Relaxed surfaces of Ni2Pt4AgAu3 (C2/m)

Miller indices refer to the conventional cell with roughly a = 7.9 Å, b = 7.9 Å, c = 9.8 Å, beta = 101.6°. A slab's termination, or an adsorbate's site, needn't be the most stable one. Unless it was free, the lattice is the bulk crystal's, which may come from another functional.

A (001) slab (4 Ag, 12 Au, 8 Ni and 16 Pt atoms), relaxed in RPBE:
40
Lattice="5.6827 0 0 -0.0028 5.6827 0 0 0 32.0066" pbc="T T F"
Ag 2.835 2.836 7.157
Au 5.677 5.679 7.226
Au 5.678 2.835 7.25
Au 2.833 5.68 7.25
Pt 4.25 4.253 9.349
Pt 1.421 1.422 9.357
Pt 4.252 1.422 9.352
Pt 1.42 4.253 9.352
Ni 5.673 2.841 11.048
Ni 2.839 5.674 11.048
Ni 5.672 5.675 11.045
Ni 2.84 2.841 11.053
Pt 1.417 1.418 12.728
Pt 4.256 1.417 12.743
Pt 1.415 4.257 12.743
Pt 4.254 4.256 12.75
Ag 2.833 2.834 14.901
Au 5.676 2.835 14.882
Au 2.832 5.678 14.882
Au 5.674 5.677 14.885
Au 1.415 1.416 17.121
Au 4.257 1.415 17.124
Au 1.413 4.258 17.124
Ag 4.257 4.259 17.106
Pt 2.835 2.837 19.257
Pt 5.674 2.836 19.263
Pt 2.833 5.676 19.263
Pt 5.672 5.675 19.279
Ni 1.418 1.418 20.962
Ni 4.251 1.419 20.959
Ni 1.417 4.252 20.959
Ni 4.25 4.252 20.954
Pt 2.839 2.841 22.657
Pt 5.67 2.841 22.655
Pt 2.838 5.672 22.655
Pt 5.669 5.671 22.65
Au 1.413 1.414 24.782
Au 4.257 1.414 24.756
Au 1.411 4.258 24.756
Ag 4.255 4.257 24.848

A (001) slab with O added as an adsorbate (8 Ag, 24 Au, 16 Ni, 1 O and 32 Pt atoms), relaxed in RPBE with the first 40 atoms held:
81
Lattice="5.6799 5.6827 0 -5.6856 5.6827 0 0 0 32.0066" pbc="T T F"
Ag 2.835 2.836 5.907
Ag 2.832 8.519 5.907
Au -0.004 2.835 6
Au -2.85 5.68 6
Au -0.006 5.679 5.976
Au 2.833 5.68 6
Au 5.677 5.679 5.976
Au -0.007 8.518 6
Pt 1.421 1.422 8.107
Pt -1.432 4.253 8.099
Pt 1.42 4.253 8.102
Pt 4.25 4.253 8.099
Pt -1.433 7.105 8.102
Pt 1.419 7.105 8.107
Pt 4.249 7.105 8.102
Pt 1.417 9.936 8.102
Ni -2.843 2.841 9.803
Ni -0.01 2.841 9.798
Ni 2.84 2.841 9.803
Ni -2.844 5.674 9.798
Ni -0.011 5.675 9.795
Ni 2.839 5.674 9.798
Ni 5.672 5.675 9.795
Ni -0.013 8.524 9.798
Pt 1.417 1.418 11.478
Pt -1.429 4.256 11.5
Pt 1.415 4.257 11.493
Pt 4.254 4.256 11.5
Pt -1.429 7.1 11.493
Pt 1.414 7.101 11.478
Pt 4.253 7.1 11.493
Pt 1.412 9.94 11.493
Au -0.006 2.835 13.632
Au -2.851 5.678 13.632
Au -0.008 5.677 13.635
Au 2.832 5.678 13.632
Au 5.674 5.677 13.635
Au -0.009 8.518 13.632
Ag 2.833 2.834 13.651
Ag 2.83 8.517 13.651
Au 1.413 1.417 15.872
Ag -1.425 4.257 15.856
Au 1.41 4.256 15.872
Au -1.426 7.101 15.875
Au 1.409 7.101 15.871
Au 4.256 7.101 15.872
Ag -1.428 9.94 15.856
Au 1.407 9.939 15.875
Pt -0.008 2.835 18.02
Pt 2.836 2.84 18.008
Pt -2.851 5.677 17.992
Pt -0.01 5.679 18.03
Pt 2.831 5.678 17.992
Pt 5.669 5.674 18.03
Pt -0.011 8.519 18.031
Pt 2.829 8.519 18.008
Ni -4.25 4.27 19.71
Ni -1.462 4.282 19.691
Ni 1.445 4.286 19.705
Ni 4.226 4.275 19.71
Ni -4.245 7.08 19.702
Ni -1.454 7.085 19.711
Ni 1.437 7.079 19.72
Ni 4.214 7.073 19.705
Pt -0.013 2.842 21.3
Pt -2.835 2.847 21.392
Pt 2.833 2.843 21.396
Pt -0.021 5.663 21.385
Pt 5.667 5.677 21.388
Pt -0.016 8.523 21.376
Pt -2.856 5.681 21.478
Pt 2.843 5.67 21.516
Au -1.418 1.448 23.515
Au 1.379 4.244 23.512
Au -1.362 7.129 23.505
Au 1.418 7.087 23.544
Au 1.377 9.871 23.504
Ag 4.245 4.264 23.621
Au -4.174 7.001 23.564
Ag -1.477 4.306 23.655
O 0.142 2.653 24.665

A (001) slab with O added as an adsorbate (8 Ag, 24 Au, 16 Ni, 1 O and 32 Pt atoms, net moment 0.2 μB), relaxed in RPBE with the first 40 atoms held:
81
Lattice="5.6799 5.6827 0 -5.6856 5.6827 0 0 0 32.0066" pbc="T T F"
Ag 2.835 2.836 5.907
Ag 2.832 8.519 5.907
Au -0.004 2.835 6
Au -2.85 5.68 6
Au -0.006 5.679 5.976
Au 2.833 5.68 6
Au 5.677 5.679 5.976
Au -0.007 8.518 6
Pt 1.421 1.422 8.107
Pt -1.432 4.253 8.099
Pt 1.42 4.253 8.102
Pt 4.25 4.253 8.099
Pt -1.433 7.105 8.102
Pt 1.419 7.105 8.107
Pt 4.249 7.105 8.102
Pt 1.417 9.936 8.102
Ni -2.843 2.841 9.803
Ni -0.01 2.841 9.798
Ni 2.84 2.841 9.803
Ni -2.844 5.674 9.798
Ni -0.011 5.675 9.795
Ni 2.839 5.674 9.798
Ni 5.672 5.675 9.795
Ni -0.013 8.524 9.798
Pt 1.417 1.418 11.478
Pt -1.429 4.256 11.5
Pt 1.415 4.257 11.493
Pt 4.254 4.256 11.5
Pt -1.429 7.1 11.493
Pt 1.414 7.101 11.478
Pt 4.253 7.1 11.493
Pt 1.412 9.94 11.493
Au -0.006 2.835 13.632
Au -2.851 5.678 13.632
Au -0.008 5.677 13.635
Au 2.832 5.678 13.632
Au 5.674 5.677 13.635
Au -0.009 8.518 13.632
Ag 2.833 2.834 13.651
Ag 2.83 8.517 13.651
Au 1.412 1.415 15.87
Ag -1.428 4.257 15.854
Au 1.414 4.259 15.87
Ag 4.255 4.258 15.853
Au -1.428 7.096 15.872
Au 1.412 7.098 15.872
Au 4.251 7.097 15.875
Au 1.411 9.939 15.871
Pt -0.01 2.839 18.007
Pt 2.833 2.837 17.997
Pt -2.852 5.674 18.005
Pt -0.011 5.672 18.024
Pt 2.831 5.676 18.016
Pt -0.012 8.521 18.008
Pt 2.831 8.518 18.01
Pt -0.015 11.355 18.023
Ni 1.41 1.418 19.701
Ni -1.426 4.25 19.702
Ni 1.406 4.25 19.709
Ni -1.435 7.101 19.695
Ni 1.405 7.101 19.708
Ni 4.259 7.101 19.707
Ni -1.43 9.935 19.702
Ni 1.403 9.935 19.709
Pt -2.843 2.845 21.388
Pt 0.001 2.828 21.415
Pt -5.683 5.683 21.413
Pt -2.85 5.683 21.387
Pt -0.036 5.688 21.405
Pt 2.838 5.666 21.384
Pt -2.851 8.512 21.39
Pt -0.036 8.507 21.406
Au 1.392 4.282 23.466
Au 1.462 7.097 23.52
Au 4.227 7.094 23.49
Au 1.391 9.912 23.47
Au 1.307 1.413 23.645
Ag -1.446 4.234 23.597
Ag 4.238 4.27 23.592
Au -1.321 7.089 23.569
O -2.803 7.084 24.977

A (001) slab with O2H added as an adsorbate (8 Ag, 24 Au, 1 H, 16 Ni, 2 O and 32 Pt atoms), relaxed in RPBE with the first 40 atoms held:
83
Lattice="5.6799 5.6827 0 -5.6856 5.6827 0 0 0 32.0066" pbc="T T F"
Ag 2.835 2.836 5.907
Ag 2.832 8.519 5.907
Au -0.004 2.835 6
Au -2.85 5.68 6
Au -0.006 5.679 5.976
Au 2.833 5.68 6
Au 5.677 5.679 5.976
Au -0.007 8.518 6
Pt 1.421 1.422 8.107
Pt -1.432 4.253 8.099
Pt 1.42 4.253 8.102
Pt 4.25 4.253 8.099
Pt -1.433 7.105 8.102
Pt 1.419 7.105 8.107
Pt 4.249 7.105 8.102
Pt 1.417 9.936 8.102
Ni -2.843 2.841 9.803
Ni -0.01 2.841 9.798
Ni 2.84 2.841 9.803
Ni -2.844 5.674 9.798
Ni -0.011 5.675 9.795
Ni 2.839 5.674 9.798
Ni 5.672 5.675 9.795
Ni -0.013 8.524 9.798
Pt 1.417 1.418 11.478
Pt -1.429 4.256 11.5
Pt 1.415 4.257 11.493
Pt 4.254 4.256 11.5
Pt -1.429 7.1 11.493
Pt 1.414 7.101 11.478
Pt 4.253 7.1 11.493
Pt 1.412 9.94 11.493
Au -0.006 2.835 13.632
Au -2.851 5.678 13.632
Au -0.008 5.677 13.635
Au 2.832 5.678 13.632
Au 5.674 5.677 13.635
Au -0.009 8.518 13.632
Ag 2.833 2.834 13.651
Ag 2.83 8.517 13.651
Au 1.414 1.415 15.866
Ag -1.426 4.258 15.855
Au 1.413 4.258 15.87
Ag 4.256 4.26 15.855
Au -1.428 7.099 15.871
Au 1.414 7.097 15.866
Au 4.255 7.097 15.875
Au 1.41 9.941 15.869
Pt -0.006 2.835 18.007
Pt 2.833 2.835 17.999
Pt -2.852 5.675 18.003
Pt -0.007 5.675 18.02
Pt 2.832 5.675 18.013
Pt -0.009 8.517 18.005
Pt 2.829 8.519 18.001
Pt -0.012 11.356 18.028
Ni 1.418 1.423 19.707
Ni 1.42 4.242 19.704
Ni -1.434 4.253 19.687
Ni -1.435 7.096 19.693
Ni 1.413 7.11 19.71
Ni 4.249 7.105 19.698
Ni -1.433 9.923 19.696
Ni 1.408 9.922 19.705
Pt -2.835 2.854 21.398
Pt -0.021 2.854 21.395
Pt -2.836 5.67 21.39
Pt -0.024 5.669 21.387
Pt 2.84 5.668 21.379
Pt -2.83 8.504 21.406
Pt -0.037 8.498 21.418
Pt -0.017 11.349 21.377
Au 1.391 1.417 23.485
Au 1.433 4.255 23.464
Au 1.456 7.098 23.494
Au 4.262 7.092 23.492
Au 1.39 9.937 23.469
Ag -1.424 4.214 23.649
Ag 4.254 4.298 23.601
Au -1.405 7.172 23.563
O -1.674 5.858 25.36
O -0.557 5.86 26.305
H -0.867 6.537 26.938

A (001) slab with O2H added as an adsorbate (8 Ag, 24 Au, 1 H, 16 Ni, 2 O and 32 Pt atoms, net moment 0.1 μB), relaxed in RPBE with the first 40 atoms held:
83
Lattice="5.6799 5.6827 0 -5.6856 5.6827 0 0 0 32.0066" pbc="T T F"
Ag 2.835 2.836 5.907
Ag 2.832 8.519 5.907
Au -0.004 2.835 6
Au -2.85 5.68 6
Au -0.006 5.679 5.976
Au 2.833 5.68 6
Au 5.677 5.679 5.976
Au -0.007 8.518 6
Pt 1.421 1.422 8.107
Pt -1.432 4.253 8.099
Pt 1.42 4.253 8.102
Pt 4.25 4.253 8.099
Pt -1.433 7.105 8.102
Pt 1.419 7.105 8.107
Pt 4.249 7.105 8.102
Pt 1.417 9.936 8.102
Ni -2.843 2.841 9.803
Ni -0.01 2.841 9.798
Ni 2.84 2.841 9.803
Ni -2.844 5.674 9.798
Ni -0.011 5.675 9.795
Ni 2.839 5.674 9.798
Ni 5.672 5.675 9.795
Ni -0.013 8.524 9.798
Pt 1.417 1.418 11.478
Pt -1.429 4.256 11.5
Pt 1.415 4.257 11.493
Pt 4.254 4.256 11.5
Pt -1.429 7.1 11.493
Pt 1.414 7.101 11.478
Pt 4.253 7.1 11.493
Pt 1.412 9.94 11.493
Au -0.006 2.835 13.632
Au -2.851 5.678 13.632
Au -0.008 5.677 13.635
Au 2.832 5.678 13.632
Au 5.674 5.677 13.635
Au -0.009 8.518 13.632
Ag 2.833 2.834 13.651
Ag 2.83 8.517 13.651
Au 1.413 1.415 15.866
Ag -1.426 4.256 15.854
Au 1.413 4.257 15.868
Ag 4.257 4.258 15.854
Au -1.428 7.096 15.872
Au 1.414 7.098 15.867
Au 4.255 7.097 15.875
Au 1.411 9.94 15.868
Pt -0.007 2.835 18.011
Pt 2.832 2.835 17.995
Pt -2.851 5.674 18.005
Pt -0.008 5.674 18.02
Pt 2.83 5.674 18.009
Pt -0.007 8.518 18.003
Pt 2.831 8.519 18.005
Pt -0.01 11.356 18.026
Ni -4.259 4.256 19.708
Ni -1.434 4.258 19.697
Ni 1.413 4.253 19.705
Ni -4.263 7.097 19.709
Ni -1.434 7.105 19.688
Ni 1.412 7.097 19.708
Ni 4.248 7.099 19.696
Ni -1.437 9.928 19.689
Pt -2.843 2.843 21.388
Pt -0.014 2.842 21.382
Pt -2.818 5.697 21.411
Pt -0.034 5.691 21.401
Pt 2.84 5.658 21.387
Pt -2.83 8.514 21.4
Pt -0.031 8.515 21.396
Pt -0.021 11.341 21.383
Au 1.372 1.42 23.492
Au -4.254 4.264 23.461
Au 1.406 4.261 23.466
Au 1.434 7.1 23.488
Au 4.246 7.074 23.49
Ag -1.422 4.19 23.602
Au -1.45 7.003 23.613
Ag -1.426 9.939 23.616
O -1.296 7.434 25.711
O -1.487 8.863 25.957
H -2.414 8.878 26.272

A (001) slab with O2H added as an adsorbate (8 Ag, 24 Au, 1 H, 16 Ni, 2 O and 32 Pt atoms), relaxed in RPBE with the first 40 atoms held:
83
Lattice="5.6799 5.6827 0 -5.6856 5.6827 0 0 0 32.0066" pbc="T T F"
Ag 2.835 2.836 5.907
Ag 2.832 8.519 5.907
Au -0.004 2.835 6
Au -2.85 5.68 6
Au -0.006 5.679 5.976
Au 2.833 5.68 6
Au 5.677 5.679 5.976
Au -0.007 8.518 6
Pt 1.421 1.422 8.107
Pt -1.432 4.253 8.099
Pt 1.42 4.253 8.102
Pt 4.25 4.253 8.099
Pt -1.433 7.105 8.102
Pt 1.419 7.105 8.107
Pt 4.249 7.105 8.102
Pt 1.417 9.936 8.102
Ni -2.843 2.841 9.803
Ni -0.01 2.841 9.798
Ni 2.84 2.841 9.803
Ni -2.844 5.674 9.798
Ni -0.011 5.675 9.795
Ni 2.839 5.674 9.798
Ni 5.672 5.675 9.795
Ni -0.013 8.524 9.798
Pt 1.417 1.418 11.478
Pt -1.429 4.256 11.5
Pt 1.415 4.257 11.493
Pt 4.254 4.256 11.5
Pt -1.429 7.1 11.493
Pt 1.414 7.101 11.478
Pt 4.253 7.1 11.493
Pt 1.412 9.94 11.493
Au -0.006 2.835 13.632
Au -2.851 5.678 13.632
Au -0.008 5.677 13.635
Au 2.832 5.678 13.632
Au 5.674 5.677 13.635
Au -0.009 8.518 13.632
Ag 2.833 2.834 13.651
Ag 2.83 8.517 13.651
Au 1.412 1.415 15.868
Ag -1.428 4.258 15.852
Au 1.413 4.258 15.869
Ag 4.255 4.258 15.852
Au -1.429 7.097 15.872
Au 1.411 7.098 15.87
Au 4.251 7.097 15.874
Au 1.41 9.94 15.869
Pt -0.01 2.837 18.005
Pt 2.832 2.838 17.997
Pt -2.853 5.673 18.004
Pt -0.012 5.673 18.023
Pt 2.83 5.674 18.013
Pt 5.67 5.673 18.022
Pt -0.014 8.519 18.005
Pt 2.829 8.52 18.005
Ni 1.416 1.418 19.697
Ni -1.426 4.247 19.698
Ni 1.403 4.249 19.707
Ni -1.442 7.102 19.692
Ni 1.409 7.103 19.702
Ni 4.253 7.103 19.699
Ni -1.429 9.933 19.699
Ni 1.4 9.931 19.705
Pt -2.844 2.844 21.383
Pt -0.001 2.829 21.409
Pt -2.849 5.681 21.389
Pt -0.033 5.685 21.39
Pt 2.838 5.669 21.379
Pt 5.677 5.68 21.397
Pt -2.85 8.511 21.397
Pt -0.036 8.508 21.403
Au 1.402 4.288 23.463
Au -1.329 7.102 23.531
Au 1.461 7.103 23.527
Au 4.224 7.099 23.5
Au 1.4 9.922 23.463
Au 1.329 1.426 23.565
Ag -1.435 4.238 23.572
Ag 4.247 4.28 23.577
O -2.78 6.901 25.283
O -2.661 8.05 26.202
H -3.279 7.762 26.902
